Relaxed crystal structures

TlFeF4 (P4/mbm), relaxed in r2SCAN+U:
{"group": "P4/mbm", "cell": {"a": 5.338, "c": 6.462}, "sites": [["Tl", "2c", 0, 0.5, 0.5], ["Fe", "2a", 0, 0, 0], ["F", "4g", 0.1854, 0.6854, 0], ["F", "4e", 0, 0, 0.2937]]}

FeAuF4 (Pmna), relaxed in r2SCAN+U:
{"group": "Pmna", "cell": {"a": 5.507, "b": 7.041, "c": 4.765}, "sites": [["Fe", "2a", 0, 0, 0], ["Au", "2d", 0, 0.5, 0], ["F", "4g", 0.25, 0.0924, 0.25], ["F", "4h", 0, 0.2434, 0.8114]]}

FeAuF4 (C2/m), relaxed in PBE+U:
{"group": "C2/m", "cell": {"a": 5.518, "b": 5.529, "c": 7.531, "beta": 108.06}, "sites": [["Fe", "2a", 0, 0, 0], ["Au", "2c", 0, 0, 0.5], ["F", "4e", 0.25, 0.25, 0], ["F", "4i", 0.1271, 0, 0.2745]]}

FeOsF8 (C2/m), relaxed in r2SCAN+U:
{"group": "C2/m", "cell": {"a": 9.632, "b": 5.737, "c": 4.752, "beta": 91.89}, "sites": [["Fe", "2a", 0, 0, 0], ["Os", "2d", 0, 0.5, 0.5], ["F", "4i", 0.1543, 0, 0.2154], ["F", "4i", 0.3428, 0, 0.7153], ["F", "8j", 0.0773, 0.2646, 0.7429]]}

FeMoF6 (P4/m), relaxed in r2SCAN+U:
{"group": "P4/m", "cell": {"a": 5.48, "c": 4.012}, "sites": [["Fe", "1a", 0, 0, 0], ["Mo", "1c", 0.5, 0.5, 0], ["F", "1b", 0, 0, 0.5], ["F", "1d", 0.5, 0.5, 0.5], ["F", "4j", 0.3004, 0.1829, 0]]}

FeReF7 (P1), relaxed in r2SCAN+U:
{"group": "P1", "cell": {"a": 6.784, "b": 5.335, "c": 3.914, "alpha": 78.91, "beta": 94, "gamma": 108.66}, "sites": [["Fe", "1a", 0, 0, 0], ["Re", "1a", 0.4234, 0.6862, -0.0355], ["F", "1a", 0.2868, -0.0286, -0.1085], ["F", "1a", 0.6918, -0.0275, -0.048], ["F", "1a", 0.1609, 0.3961, 0.9451], ["F", "1a", 0.9497, 0.6536, 0.1812], ["F", "1a", 0.556, 0.4227, 1.0469], ["F", "1a", -0.0167, 0.0548, 0.4903], ["F", "1a", 0.4245, 0.6943, 0.4622]]}

FeReF7 (Cm), relaxed in r2SCAN+U:
{"group": "Cm", "cell": {"a": 9.12, "b": 5.42, "c": 5.266, "beta": 73.07}, "sites": [["Fe", "2a", 0.031, 0, 0.041], ["Re", "2a", -0.0665, 0.5, 0.5783], ["F", "2a", 0.1851, 0, 0.1847], ["F", "2a", 0.7043, 0.5, 0.7007], ["F", "2a", 0.1479, 0.5, 0.4549], ["F", "4b", -0.061, 0.2406, 0.8362], ["F", "4b", 0.9236, 0.2469, 0.3203]]}

FeTcF7 (P-1), relaxed in r2SCAN+U:
{"group": "P-1", "cell": {"a": 4.016, "b": 5.071, "c": 5.603, "alpha": 91.44, "beta": 90.02, "gamma": 102.85}, "sites": [["Fe", "1a", 0, 0, 0], ["Tc", "1g", 0, 0.5, 0.5], ["F", "1d", 0.5, 0, 0], ["F", "2i", 0.0657, 0.2099, 0.7143], ["F", "2i", 0.0979, 0.3375, 0.1887], ["F", "2i", 0.4295, 0.7316, 0.5496]]}

FeTcF7 (Cm), relaxed in r2SCAN+U:
{"group": "Cm", "cell": {"a": 9.114, "b": 5.393, "c": 5.249, "beta": 72.95}, "sites": [["Fe", "2a", 0.031, 0, 0.041], ["Tc", "2a", 0.9343, 0.5, 0.5767], ["F", "2a", 0.1831, 0, 0.1886], ["F", "2a", 0.7051, 0.5, 0.7034], ["F", "2a", 0.1462, 0.5, 0.4498], ["F", "4b", 0.9406, 0.2416, 0.8352], ["F", "4b", 0.9225, 0.2467, 0.3201]]}
